Relaxed crystal structures

TlSnBr3 (R3), relaxed in r2SCAN+rVV10:
{"group": "R3", "cell": {"a": 7.575, "c": 11.669}, "sites": [["Tl", "3a", 0, 0, 0], ["Sn", "3a", 0, 0, 0.4086], ["Br", "9b", 0.0749, 0.3354, 0.2046]]}

RbSn2Br5 (I4/mcm), relaxed in r2SCAN+rVV10:
{"group": "I4/mcm", "cell": {"a": 8.357, "c": 14.602}, "sites": [["Rb", "4a", 0, 0, 0.25], ["Sn", "8h", 0.1782, 0.6782, 0], ["Br", "4c", 0, 0, 0], ["Br", "16l", 0.1604, 0.6604, 0.3639]]}

Ca2SnBr6 (P-3m1), relaxed in r2SCAN+rVV10:
{"group": "P-3m1", "cell": {"a": 4.242, "c": 18.887}, "sites": [["Sn", "1a", 0, 0, 0], ["Ca", "2c", 0, 0, 0.3352], ["Br", "2d", "1/3", "2/3", 0.0905], ["Br", "2d", "2/3", "1/3", 0.2531], ["Br", "2d", "1/3", "2/3", 0.4173]]}

SnSi2Br4 (P-3m1), relaxed in r2SCAN+rVV10:
{"group": "P-3m1", "cell": {"a": 4.002, "c": 14.936}, "sites": [["Sn", "1a", 0, 0, 0], ["Si", "2d", "2/3", "1/3", 0.477], ["Br", "2d", "1/3", "2/3", 0.1239], ["Br", "2d", "2/3", "1/3", 0.3271]]}

Ba2SnBr6 (P-3m1), relaxed in r2SCAN+rVV10:
{"group": "P-3m1", "cell": {"a": 4.739, "c": 17.928}, "sites": [["Sn", "1a", 0, 0, 0], ["Ba", "2c", 0, 0, 0.3267], ["Br", "2d", "1/3", "2/3", 0.0773], ["Br", "2d", "2/3", "1/3", 0.235], ["Br", "2d", "1/3", "2/3", 0.4184]]}

Ca2SnBr6 (P-3m1), relaxed in r2SCAN+rVV10:
{"group": "P-3m1", "cell": {"a": 4.242, "c": 37.761}, "sites": [["Sn", "2c", 0, 0, 0.085], ["Ca", "2c", 0, 0, 0.2527], ["Ca", "2c", 0, 0, 0.4175], ["Br", "2d", "2/3", "1/3", 0.0398], ["Br", "2d", "1/3", "2/3", 0.1303], ["Br", "2d", "2/3", "1/3", 0.2116], ["Br", "2d", "1/3", "2/3", 0.2938], ["Br", "2d", "2/3", "1/3", 0.3764], ["Br", "2d", "1/3", "2/3", 0.4586]]}
